Relaxed structures: Ta3Ba on amorphous HfO2

The learned potential PET-MAD made the oxide and the electrode by melting and quenching. DFT then relaxed the atoms toward forces of 0.1 eV/Å.

A periodic stack of oxide and electrode (Ba10Hf42O84Ta31), relaxed in r2SCAN:
167
Lattice="10.5 0 0 0 10.5 0 0 0 26.1397" pbc="T T T"
Hf 5.636 0.524 0.06
Hf 9.115 0.724 0.082
Hf 0.362 3.677 0.058
Hf 4.278 5.759 0.096
Hf 2.004 0.496 0.163
O 0.236 9.748 0.301
O 9.033 2.749 0.439
Hf 7.363 6.839 0.653
O 7.525 10.101 0.803
O 1.651 2.339 1.083
O 6.071 5.353 1.285
O 6.012 2.162 1.386
O 5.08 9.722 1.409
O 0.617 7.607 1.468
O 3.669 4.574 1.641
O 3.836 7.123 1.72
O 0.745 4.645 1.893
O 2.216 10.084 1.992
O 9.769 0.74 2.093
O 8.764 6.397 2.229
O 6.571 7.638 2.461
Hf 0.235 9.452 2.52
Hf 2.337 3.438 2.624
Hf 6.973 9.647 2.669
Hf 3.808 9.003 2.845
Hf 0.136 6.266 2.867
Hf 4.794 5.81 3.086
O 8.869 8.848 3.101
O 3.501 1.909 3.404
Hf 5.529 1.969 3.386
O 7.467 0.951 3.613
O 5.305 10.329 3.748
O 5.446 3.908 3.784
O 0.96 2.608 3.912
O 1.021 7.901 3.886
Hf 9.428 1.645 3.955
O 2.915 4.994 4.065
Hf 7.94 7.132 4.062
O 8.656 3.462 4.22
O 4.388 7.521 4.178
O 0.359 0.042 4.421
O 2.917 9.798 4.548
O 6.451 5.94 4.634
O 9.58 6.056 4.673
Hf 2.112 1.171 4.904
O 7.021 8.749 4.974
O 6.048 2.103 5.525
Hf 6.908 0.223 5.666
Hf 6.316 4.17 5.708
Hf 1.555 8.692 5.706
Hf 9.674 4.212 5.786
Hf 2.796 4.514 5.982
O 10.107 2.231 6.127
O 2.876 2.587 6.113
Hf 4.902 8.124 6.098
O 0.963 4.868 6.514
O 1.682 0.106 6.649
Hf 9.879 0.247 6.597
O 3.005 7.663 6.597
O 4.687 4.663 6.722
O 10.315 8.755 6.719
O 8.003 4.307 6.827
O 5.387 9.884 6.812
O 8.027 0.297 7.364
Ba 4.045 1.208 8.17
Ba 7.498 8.585 8.792
Ba 8.661 2.604 9.154
Ba 1.051 9.283 9.438
Ba 4.579 5.633 9.476
Ta 3.842 8.83 11.164
Ta 6.098 2.946 11.431
Ta 7.484 5.61 11.415
Ta 6.18 0.197 11.631
Ta 3.557 1.001 11.744
Ba 0.368 5.774 11.904
Ta 0.894 1.433 12.192
Ta 6.148 7.903 12.197
Ta 9.146 9.167 12.475
Ta 8.449 1.508 12.713
Ta 3.119 3.465 12.708
Ta 1.568 9.332 12.913
Ta 5.44 5.1 13.081
Ta 3.264 7.051 13.363
Ta 8.087 3.972 13.558
Ta 4.453 9.726 13.698
Ta 5.589 2.096 13.982
Ta 7.932 6.776 13.993
Ta 0.574 3.052 14.214
Ta 7.347 9.847 14.272
Ta 2.775 1.322 14.64
Ta 10.261 0.459 14.672
Ta 5.313 7.439 15.078
Ta 3.709 4.262 15.191
Ta 9.903 8.446 15.154
Ta 2.4 8.937 15.341
Ta 6.438 4.636 15.607
Ta 7.964 2.019 15.652
Ta 5.564 10.402 16.257
Ta 7.478 7.872 16.496
Ba 0.257 5.563 16.611
Ta 4.951 2.403 16.828
Ta 8.374 10.254 16.996
Ba 1.282 0.881 17.799
Ba 3.859 8.119 18.55
O 5.867 2.564 18.83
Ba 6.971 4.904 18.781
O 8.341 0.16 19.087
Hf 6.235 0.548 19.215
O 0.034 5.471 19.619
Hf 4.048 2.887 19.702
O 10.001 2.433 19.892
O 7.881 7.151 19.936
O 2.179 2.067 20.082
O 2.933 4.62 20.126
O 5.226 6.589 20.138
O 5.717 9.307 20.1
Hf 0.983 3.802 20.184
O 2.115 9.424 20.365
O 4.468 1.076 20.574
Hf 9.159 0.944 20.767
Hf 9.325 6.328 20.978
O 7.163 1.488 21.112
O 5.396 4.058 21.099
Hf 6.473 7.872 21.166
O 8.311 4.566 21.275
Hf 2.761 0.546 21.412
Hf 4.078 5.668 21.491
O 9.998 8.289 21.483
O 0.437 0.551 21.864
O 2.261 6.607 22.023
Hf 1.454 8.409 21.974
Hf 6.987 3.347 22.082
O 1 3.768 22.149
O 7.591 9.488 22.2
O 4.99 7.308 22.646
O 7.905 6.88 22.662
O 8.838 1.865 22.75
O 3.085 9.41 22.816
O 10.303 6.085 22.858
O 2.487 1.691 23.108
O 3.548 4.553 23.112
O 5.577 2.087 23.243
Hf 7.111 0.612 23.321
Hf 0.374 2.12 23.253
Hf 9.02 8.505 23.407
Hf 1.552 5.228 23.639
O 0.553 8.516 23.89
O 7.317 4.12 23.954
Hf 3.881 2.829 24.137
Hf 8.803 5.502 24.133
Hf 4.292 8.402 24.21
O 10.109 3.852 24.252
O 5.656 9.926 24.412
O 8.693 10.23 24.405
O 2.92 6.714 24.894
O 2.094 3.722 24.985
O 8.596 7.422 25.13
O 0.433 1.457 25.174
O 7.182 1.586 25.264
O 5.052 4.001 25.411
O 0.513 5.86 25.401
O 5.594 7.213 25.586
O 2.781 9.193 25.554
O 3.82 1.316 25.671
Hf 1.184 7.856 25.689
Hf 6.969 3.536 26.076
O 8.213 5.131 26.09

A periodic stack of oxide and electrode (Ba10Hf42O84Ta31), relaxed in r2SCAN:
167
Lattice="10.5 0 0 0 10.5 0 0 0 25.6551" pbc="T T T"
Hf 7.706 0.485 0.193
O 9.543 7.637 0.187
O 4.442 1.505 0.3
Hf 5.264 3.522 0.259
O 6.984 2.364 0.498
Hf 2.959 7.678 0.708
O 9.559 10.013 0.843
O 1.055 5.631 0.942
O 3.998 9.515 1.088
O 7.023 6.924 1.611
Hf 5.695 8.539 1.638
Hf 10.423 1.369 1.716
O 9.694 3.424 1.714
O 3.956 3.323 1.886
O 2.337 0.742 2.048
O 6.278 4.36 1.974
O 6.725 10.266 1.975
O 1.608 8.313 2.056
O 4.176 7.145 2.243
Hf 10.091 8.378 2.16
Hf 4.21 1.316 2.344
Hf 7.747 2.966 2.391
Hf 0.297 4.838 2.647
Hf 4.424 5.171 2.586
O 9.503 6.376 2.628
O 0.145 10.341 3.079
O 2.387 5.191 3.412
O 6.258 1.788 3.525
O 0.846 2.746 3.599
Hf 7.571 6.512 3.575
O 8.585 8.636 3.554
Hf 2.132 9.691 3.605
O 8.909 1.71 3.709
O 6.107 8.149 3.741
Hf 7.748 0.05 3.789
O 4.191 10.309 3.856
O 8.236 4.475 3.963
O 3.665 2.307 4.22
O 0.575 7.97 4.196
O 5.709 5.524 4.297
Hf 2.272 3.553 4.868
O 0.376 5.082 4.941
O 3.104 8.195 4.933
Hf 10.472 1.466 5.083
O 1.493 0.076 5.249
Hf 1.807 6.62 5.226
Hf 5.102 1.421 5.346
Hf 5.036 8.791 5.331
O 6.548 10.351 5.33
O 8.497 6.757 5.394
Hf 9.666 8.346 5.604
O 9.226 10.329 5.566
Hf 8.915 4.577 5.871
O 3.117 5.145 6.03
Hf 5.347 5.144 6.195
O 1.435 2.541 6.299
O 9.28 2.679 6.294
O 5.118 3.061 6.44
O 5.252 7.225 6.604
O 4.441 10.453 6.611
O 0.789 7.491 6.709
O 7.195 4.855 6.898
Ba 2.215 9.633 7.492
Ba 8.802 0.677 8.261
Ba 1.769 3.678 8.652
Ba 5.955 7.464 9.198
Ba 4.914 1.143 9.295
Ba 10.459 7.29 9.36
Ba 7.777 4.192 9.81
Ta 0.916 10.157 10.878
Ta 3.29 9.113 11.412
Ta 10.077 1.681 11.9
Ta 2.392 2.025 11.958
Ta 0.247 4.466 12.026
Ta 7.33 1.089 12.324
Ta 5.172 3.217 12.337
Ta 4.07 6.497 12.419
Ta 9.048 6.547 12.618
Ta 6.128 8.497 12.568
Ta 9.2 9.316 12.577
Ta 1.303 7.384 12.66
Ta 4.7 0.541 12.925
Ta 6.551 5.505 13.077
Ta 8.563 3.493 13.44
Ta 2.42 4.418 13.457
Ta 1.408 0.005 13.58
Ta 3.591 8.857 14.162
Ta 0.633 2.656 14.515
Ta 9.046 0.731 14.614
Ta 3.456 1.873 14.747
Ta 7.998 7.877 14.763
Ta 0.152 8.344 14.833
Ta 6.435 2.345 14.938
Ta 4.666 4.533 14.861
Ta 10.298 5.463 14.922
Ta 6.343 10.133 14.906
Ta 2.538 6.596 15.061
Ta 5.449 7.171 15.123
Ta 7.603 5.14 15.754
Ta 8.922 2.926 16.335
Ba 2.235 4.555 17.764
Ba 8.532 9.039 18.048
Hf 6.53 1.956 18.233
Ba 2.379 8.861 18.28
O 8.763 2.013 18.354
O 6.368 10.426 18.509
O 1.52 2.302 18.816
Hf 8.089 5.175 18.836
O 4.657 2.397 19.034
O 6.96 3.638 19.442
O 1.932 6.507 19.514
O 7.547 6.94 19.501
O 0.277 10.35 19.476
O 9.947 4.903 19.57
Hf 10.309 1.766 19.724
O 4.37 5.119 19.727
O 4.463 8.056 19.808
Hf 3.026 1.841 20.058
O 3.532 10.494 20.135
Hf 5.433 9.848 20.173
O 9.665 7.878 20.456
Hf 0.364 6.197 20.827
Hf 3.574 6.567 20.774
O 6.369 1.033 20.937
Hf 5.489 3.911 20.882
O 9.277 0.824 21.324
O 1.119 2.225 21.428
O 1.657 8.31 21.393
Hf 10.41 9.525 21.365
O 6.889 5.405 21.525
Hf 7.841 7.31 21.535
O 3.875 2.784 21.558
O 6.428 8.902 21.695
O 1.795 5.452 22.028
O 9.265 5.888 22.185
O 4.342 5.125 22.281
Hf 7.574 1.356 22.491
O 6.544 3.099 22.623
O 4.173 7.611 22.681
O 8.984 8.874 22.764
O 9.045 2.925 22.932
Hf 2.744 3.743 22.924
Hf 7.905 4.563 23.128
O 0.835 10.223 23.09
Hf 2.362 8.416 23.284
Hf 0.31 1.89 23.484
O 6.871 7.133 23.528
O 2.449 1.841 23.742
O 0.487 7.525 23.688
Hf 5.72 9.011 23.713
O 6.52 0.377 23.907
O 3.816 9.846 23.864
O 0.878 3.904 23.953
Hf 4.68 5.988 24.124
O 9.084 0.679 24.224
O 3.892 4.075 24.514
Hf 10.091 9.253 24.527
O 2.65 6.65 24.571
Hf 0.487 5.751 24.685
O 6.424 4.992 24.777
O 8.984 5.347 24.777
O 1.723 9.162 25.233
Hf 2.796 0.548 25.265
O 4.988 7.657 25.342
Hf 7.696 6.822 25.393
O 0.805 1.371 25.549
O 7.08 8.934 25.452

A periodic stack of oxide and electrode (Ba10Hf42O84Ta31), relaxed in r2SCAN:
167
Lattice="10.5 0 0 0 10.5 0 0 0 25.5934" pbc="T T T"
Hf 2.348 9.794 0.039
O 0.685 0.448 0.117
O 7.397 2.938 0.595
Hf 0.942 4.322 0.727
Hf 5.62 9.54 0.754
O 9.879 5.666 1.028
O 7.152 5.567 1.144
O 9.988 2.915 1.222
O 4.162 2.689 1.307
O 7.153 8.066 1.355
O 3.754 10.392 1.492
Hf 9.903 0.872 1.562
O 1.848 6.147 1.567
O 4.366 6.103 1.637
Hf 6.047 1.935 1.741
Hf 0.253 7.499 1.831
O 9.552 9.191 1.776
O 1.785 8.875 1.899
O 6.958 0.123 1.968
Hf 8.433 4.174 1.952
O 2.042 3.804 2.302
O 1.091 1.139 2.588
Hf 6.1 6.642 2.619
O 5.148 8.55 2.561
O 7.641 2.539 3.035
Hf 3.02 2.147 3.092
Hf 7.952 9.357 3.09
Hf 3.366 9.147 3.236
Hf 3.031 5.508 3.32
O 4.967 1.419 3.454
O 9.306 0.459 3.568
O 9.721 4.5 3.588
O 7.091 5.009 3.565
O 10.199 7.165 3.711
O 2.523 7.423 3.958
O 7.523 7.617 3.963
O 3.93 3.765 4.204
O 4.887 6.216 4.23
O 2.796 0.305 4.252
Hf 0.672 0.602 4.555
Hf 8.573 5.962 4.668
O 1.609 2.508 4.771
O 7.104 10.497 4.788
Hf 8.02 1.922 4.891
O 1.719 5.172 4.963
O 4.569 9.106 5.093
Hf 5.082 0.534 5.3
Hf 0.05 3.832 5.429
Hf 5.783 4.541 5.432
O 0.551 9.303 5.411
Hf 1.045 7.276 5.518
O 6.193 2.481 5.606
O 8.498 3.794 5.654
O 9.893 1.668 5.788
O 10.015 5.907 6.144
O 7.069 6.071 6.094
Hf 2.937 3.618 6.18
O 4.064 5.407 6.333
Hf 4.569 7.427 6.263
O 3.788 1.7 6.385
O 2.654 7.79 6.679
Ba 8.34 9.375 6.874
O 1.074 3.535 7.232
Ta 5.366 2.42 7.675
Ba 2.493 10.482 8.101
Ta 7.035 5.892 8.167
Ta 4.535 5.015 8.332
Ta 10.212 6.491 8.287
Ta 2.265 7.08 8.608
Ba 9.402 2.223 8.729
Ta 1.852 4.35 8.98
Ta 5.121 7.873 9.114
Ta 5.961 0.309 9.517
Ta 7.868 8.12 9.703
Ta 6.549 3.553 10.112
Ta 4.064 2.457 10.174
Ta 8.897 5.414 10.255
Ta 0.069 8.356 10.422
Ta 3.52 5.338 10.905
Ta 6.188 6.139 11.144
Ta 0.975 6.118 11.204
Ta 3.16 8.096 11.251
Ta 8.667 10.164 11.644
Ta 6.165 8.872 11.734
Ta 3.978 0.362 11.753
Ta 6.575 1.415 12.037
Ta 8.72 7.288 12.346
Ta 7.99 4.191 12.5
Ba 1.208 2.774 12.623
Ta 4.934 3.682 12.647
Ta 4.14 6.583 13.239
Ta 4.499 9.235 13.8
Ba 0.933 9.164 13.932
Ta 8.34 1.556 14.023
Ta 6.632 6.758 13.966
Ta 7.513 9.497 14.08
Ta 5.336 1.264 14.38
Ta 6.612 3.626 14.662
Ba 9.105 5.779 16.326
Ba 3.833 4.896 16.594
Ba 5.23 8.709 17.167
Ba 1.888 1.058 17.63
Ba 7.973 1.871 17.7
O 3.72 10.314 18.549
O 8.633 4.368 18.9
O 0.391 6.244 18.936
O 6.494 6.729 18.904
O 3.592 7.637 18.974
O 4.461 4.853 19.112
O 0.205 2.298 19.397
O 0.455 9.877 19.387
Hf 0.052 4.318 19.515
Hf 6.713 4.861 19.499
O 6.039 2.86 19.784
O 8.778 8.226 19.758
Hf 0.226 7.957 19.923
O 6.035 9.807 20.1
Hf 3.827 9.399 20.212
O 8.358 1.002 20.285
Hf 3.558 6.293 20.397
Hf 6.954 8.022 20.369
Hf 4.042 3.275 20.498
Hf 10.331 0.794 20.654
O 2.233 4.602 20.845
Hf 6.536 1.219 21.07
O 4.364 1.319 21.059
O 2.092 7.771 21.066
O 4.934 7.549 21.227
O 7.532 5.632 21.302
O 10.145 4.419 21.504
O 4.877 4.912 21.509
O 10.192 7.606 21.876
O 0.94 1.888 22.197
O 6.833 2.894 22.351
O 7.149 8.183 22.366
Hf 2.935 0.792 22.491
O 4.189 9.718 22.455
O 9.726 10.453 22.527
Hf 9.271 5.95 22.588
O 3.245 2.978 22.698
Hf 1.377 3.95 22.663
O 6.953 0.434 22.909
Hf 6.245 4.732 22.94
Hf 1.431 7.78 23.095
Hf 5.077 8.13 23.222
O 3.266 6.973 23.392
O 0.654 5.711 23.471
Hf 8.279 9.472 23.546
O 1.685 9.743 23.519
O 9.075 2.668 23.8
Hf 10.423 1.328 23.988
O 7.986 5.271 23.953
Hf 7.232 2.028 24.285
O 5.659 6.34 24.254
O 9.046 7.676 24.275
O 5.515 3.449 24.369
O 3.137 0.986 24.585
O 1.186 3.023 24.605
O 6.562 8.794 24.657
Hf 3.713 2.877 24.921
O 8.703 0.433 25.022
O 2.822 4.707 25.155
Hf 7.435 6.856 25.224
O 1.53 7.797 25.227
O 4.111 8.538 25.256
O 5.814 0.942 25.518
Hf 3.243 6.609 25.577

A periodic stack of oxide and electrode (Ba10Hf42O84Ta31), relaxed in r2SCAN:
167
Lattice="10.5 0 0 0 10.5 0 0 0 25.8152" pbc="T T T"
Hf 5.437 5.02 0.036
O 8.481 9.286 0.037
O 9.271 1.102 0.111
O 4.313 0.839 0.215
Hf 2.981 2.426 0.484
Hf 3.099 7.652 0.52
Hf 7.047 7.934 0.578
O 1.274 1.509 1.039
O 8.421 3.397 0.993
O 6.798 0.633 1.219
O 8.968 7.145 1.239
O 5.09 8.257 1.199
O 3.928 5.939 1.27
O 1.391 6.941 1.399
O 6.653 5.935 1.568
O 2.914 9.425 1.552
O 0.273 9.831 1.569
O 5.377 3.554 1.662
Hf 8.826 10.126 1.915
Hf 4.839 10.2 1.865
O 2.6 3.693 2.02
Hf 8.717 5.28 1.981
Hf 7.037 2.442 2.117
O 3.477 1.36 2.479
O 7.282 8.849 2.487
O 0.028 4.574 2.608
Hf 1.764 0.233 2.717
Hf 2.111 5.523 2.812
O 8.704 1.295 3.061
Hf 5.111 6.026 3.127
O 8.028 3.805 3.46
Hf 3.978 3.256 3.582
O 3.358 7.015 3.591
Hf 9.998 3.047 3.843
O 8.383 6.325 3.838
O 9.453 9.316 3.809
O 6.005 1.994 3.854
O 4.75 9.88 3.855
O 0.671 1.43 4.033
O 2.011 9.427 4.292
Hf 7.572 8.104 4.387
O 5.47 4.524 4.457
O 2.548 4.484 4.649
O 0.641 6.541 4.565
O 5.719 7.427 4.663
Hf 8.964 0.376 5.082
Hf 3.799 8.323 5.132
O 3.702 1.941 5.197
Hf 0.511 8.482 5.167
Hf 6.982 3.42 5.331
Hf 5.244 0.702 5.424
O 0.008 4.055 5.438
O 7.205 10.049 5.362
O 8.726 2.281 5.479
Hf 9.41 5.761 5.715
O 8.967 7.78 5.931
Hf 2.039 5.859 6.125
O 10.356 10.144 6.3
Ba 1.648 1.855 6.53
O 7.736 4.875 6.455
O 4.271 9.804 6.488
O 6.143 2.168 6.642
O 3.761 6.742 6.633
O 0.247 6.12 7.232
Ba 5.226 5.036 8.155
Ba 9.708 8.496 8.551
Ba 3.656 8.769 8.788
Ba 7.314 1.706 9.246
Ba 0.177 4.469 9.432
Ta 10.058 0.068 11.675
Ta 2.327 0.621 11.733
Ta 6.843 6.557 11.693
Ta 5.869 3.794 11.84
Ta 7.492 9.765 11.832
Ta 3.097 3.342 11.896
Ta 4.129 6.075 11.902
Ta 9.545 7.691 11.939
Ta 1.818 8.469 11.912
Ta 4.723 8.784 12.113
Ta 5.082 1.102 12.155
Ta 1.368 5.63 12.326
Ta 9.024 4.975 12.666
Ta 7.818 2.068 13.025
Ta 0.106 2.457 13.042
Ta 6.588 4.847 14.127
Ta 7.742 7.511 14.059
Ta 2.592 7.286 14.196
Ta 1.02 10.139 14.179
Ta 2.504 2.024 14.274
Ta 3.818 4.701 14.322
Ta 3.661 9.922 14.323
Ta 6.361 10.331 14.34
Ta 8.986 10.04 14.402
Ta 10.354 7.005 14.48
Ta 5.15 7.379 14.547
Ta 5.332 2.358 14.725
Ta 1.018 4.393 14.751
Ta 9.014 4.243 15.333
Ta 7.744 1.877 15.906
Ta 10.448 1.717 16.023
Ba 1.369 7.896 17.419
Ba 3.326 1.299 17.555
Ba 7.126 9.15 17.623
Ba 5.197 4.868 17.69
O 0.679 1.31 17.864
O 10.197 9.177 19.138
Hf 9.991 0.647 19.297
O 7.304 4.661 19.419
O 2.997 4.46 19.639
O 5.275 2.681 19.653
Hf 7.312 2.696 19.661
O 2.815 8.09 19.723
O 0.575 6.064 19.901
O 5.517 9.69 19.87
O 5.085 6.333 20.037
O 7.92 7.987 20.098
O 8.088 0.593 20.286
O 2.955 0.941 20.353
O 9.403 3.051 20.454
Hf 9.96 7.624 20.486
Hf 3.135 6.265 20.577
Hf 6.929 6.15 20.727
Hf 3.625 2.924 20.753
Hf 3.743 9.555 20.805
O 0.144 0.854 21.212
Hf 0.04 4.522 21.236
Hf 6.971 9.543 21.276
O 9.052 5.964 21.571
O 7.047 2.485 21.766
O 1.611 3.229 21.861
O 0.404 8.34 21.963
O 3.732 7.593 22.122
O 4.131 4.302 22.22
O 1.808 5.866 22.238
O 6.737 7.696 22.236
Hf 8.937 1.731 22.26
O 6.684 5.069 22.38
O 5.185 9.735 22.41
Hf 1.695 1.257 22.49
O 2.526 9.883 22.491
O 3.905 1.81 22.644
O 8.049 10.439 22.872
O 9.512 3.875 23.117
Hf 5.762 3.23 23.167
Hf 1.897 7.957 23.18
Hf 5.29 7.748 23.614
O 0.029 1.373 23.724
Hf 8.255 5.586 23.66
Hf 2.667 4.75 23.821
O 9.303 7.203 23.995
Hf 4.275 0.239 24.061
O 5.962 1.44 24.166
O 4.286 6.079 24.428
O 2.335 0.931 24.54
O 3.58 8.684 24.548
O 6.837 4.093 24.672
O 1.795 6.467 24.713
Hf 7.58 0.409 24.802
O 6.133 9.264 24.804
O 1.449 3.545 24.937
O 4.13 3.608 24.935
O 6.691 6.634 24.858
O 0.907 8.81 24.874
Hf 9.73 3.082 25.095
Hf 0.596 0.214 25.456
O 9.528 5.154 25.499
Hf 10.406 7.085 25.623

A periodic stack of oxide and electrode (Ba10Hf42O84Ta31), relaxed in r2SCAN:
167
Lattice="10.5 0 0 0 10.5 0 0 0 26.9542" pbc="T T T"
Hf 5.942 4.329 0.146
Hf 1.231 1.628 0.287
Hf 7.52 1.321 0.38
O 7.808 5.426 0.426
Hf 10.281 8.863 0.452
O 9.328 2.326 0.86
O 8.689 10.147 0.988
O 0.875 10.386 1.194
O 6.237 2.698 1.436
O 6.819 7.603 1.356
O 6.155 0.027 1.463
O 3.647 9.965 1.561
O 2.068 5.416 1.679
O 9.282 7.51 1.737
O 1.229 8.018 1.75
O 9.812 4.808 1.842
O 5.839 5.173 1.984
O 1.107 2.398 2.229
Hf 7.591 9.129 2.341
Hf 7.92 5.99 2.442
Hf 0.568 6.335 2.62
Hf 1.976 9.566 2.841
Hf 9.632 2.901 2.854
Hf 4.813 10.494 3.193
Hf 5.817 3.611 3.257
O 7.913 4.088 3.429
O 3.02 0.938 3.618
O 6.115 9.178 3.788
Hf 2.249 2.71 3.92
O 3.91 3.736 3.92
O 8.793 1.432 3.987
O 5.893 1.604 3.954
O 3.519 8.896 3.977
O 8.569 8.939 4.053
O 9.542 6.167 4.176
O 7.025 6.616 4.161
O 0.677 9.999 4.184
O 1.622 6.854 4.298
O 0.338 3.484 4.408
Hf 9.549 10.359 5.192
O 6.195 4.012 5.298
Hf 8.082 5.184 5.494
Hf 3.419 7.463 5.499
Hf 7.01 8.289 5.475
Hf 7.019 1.862 5.651
Hf 0.238 7.035 5.833
O 2.322 2.972 5.989
O 4.01 5.676 6.12
O 7.492 10.439 6.057
O 8.522 3.222 6.188
Hf 4.254 3.7 6.28
O 5.147 8.251 6.256
O 9.748 8.654 6.396
Hf 0.101 3.102 6.451
O 10.384 1.155 6.564
O 10.108 5.292 6.61
O 7.503 6.664 6.662
O 5.399 2.047 6.776
O 1.93 7.649 6.779
Ba 5.399 6.651 8.524
Ba 0.387 10.021 8.607
Ba 5.493 0.727 9.055
Ba 0.75 5.22 9.493
Ta 7.946 2.949 11.172
Ta 4.825 3.657 11.301
Ta 7.096 5.85 11.436
Ta 0.169 2.252 11.675
Ta 8.73 0.107 11.804
Ta 2.975 1.538 11.785
Ta 1.057 9.732 11.852
Ta 9.1 7.816 12.067
Ta 6.359 8.692 12.094
Ta 3.771 9.148 12.06
Ta 1.445 7.034 12.41
Ta 6.033 1.246 12.505
Ta 1.973 4.288 12.662
Ta 9.46 4.782 12.729
Ta 4.536 5.906 12.841
Ta 6.671 3.976 13.397
Ta 1.414 1.063 13.923
Ta 8.795 2.002 13.863
Ta 3.999 2.979 14.028
Ta 10.184 9.11 14.168
Ta 7.633 6.736 14.259
Ta 7.451 9.818 14.3
Ta 2.371 8.531 14.388
Ta 4.515 10.498 14.446
Ta 5.064 7.777 14.649
Ta 0.102 6.336 14.67
Ta 0.592 3.613 14.917
Ta 2.841 5.528 15.164
Ta 6.375 1.977 15.357
Ta 8.397 4.289 15.493
Ta 5.503 4.957 15.67
Ba 9.815 1.031 16.998
Ba 3.247 2.134 17.397
Ba 2.502 8.371 17.495
Ba 6.914 8.543 17.53
Ba 9.887 5.837 18.168
Ba 4.367 5.346 19.577
O 1.971 2.192 20.233
O 8.415 8.001 20.248
Hf 1.564 0.279 20.253
O 9.358 4.392 20.428
O 0.557 6.609 20.461
O 5.002 7.765 20.516
O 10.072 10.339 20.637
O 7.238 2.09 20.781
Hf 7.518 4.089 20.804
O 6.558 10.074 20.782
O 3.726 0.184 20.887
O 1.813 8.854 20.912
O 4.596 3.009 20.952
Hf 10.204 8.214 21.329
Hf 8.309 0.451 21.408
Hf 5.378 1.236 21.55
Hf 6.868 7.978 21.466
O 2.486 4.899 21.611
Hf 3.737 8.807 21.611
O 6.786 5.893 21.651
Hf 0.193 5.159 21.764
Hf 2.753 2.821 21.952
O 0.708 3.25 22.416
O 9.401 6.63 22.514
O 8.251 9.234 22.595
O 7.734 3.876 22.86
O 9.139 1.383 23.002
O 5.287 9.122 23.035
O 1.74 0.749 23.087
O 6.714 0.912 23.156
O 4.189 1.743 23.167
O 4.788 6.139 23.3
O 2.919 7.967 23.302
O 0.28 8.647 23.289
Hf 2.841 5.672 23.481
Hf 6.719 5.468 23.703
O 0.876 5.761 23.684
Hf 0.266 1.969 23.848
O 6.853 7.552 24.023
O 2.818 3.741 24.075
Hf 7.638 2.441 24.33
Hf 7.166 9.68 24.268
Hf 1.675 9.613 24.383
O 5.838 3.685 24.549
Hf 10.068 7.054 24.544
Hf 4.636 7.742 24.662
O 9.526 3.174 24.876
Hf 4.183 2.566 25.038
O 8.42 5.764 25.014
O 8.01 0.644 25.437
O 3.101 6.42 25.433
O 3.485 9.37 25.392
O 0.644 0.674 25.477
O 8.784 8.413 25.705
O 5.739 6.105 25.799
O 0.829 8.398 25.76
O 5.957 8.94 25.916
O 5.634 1.346 25.978
O 7.53 3.2 26.284
O 0.202 5.922 26.292
Hf 7.317 7.188 26.37
O 3.098 1.377 26.47
O 1.016 3.512 26.541
O 3.98 3.993 26.643
Hf 9.443 4.291 26.602
Hf 2.185 5.153 26.739
Hf 4.54 10.351 26.805
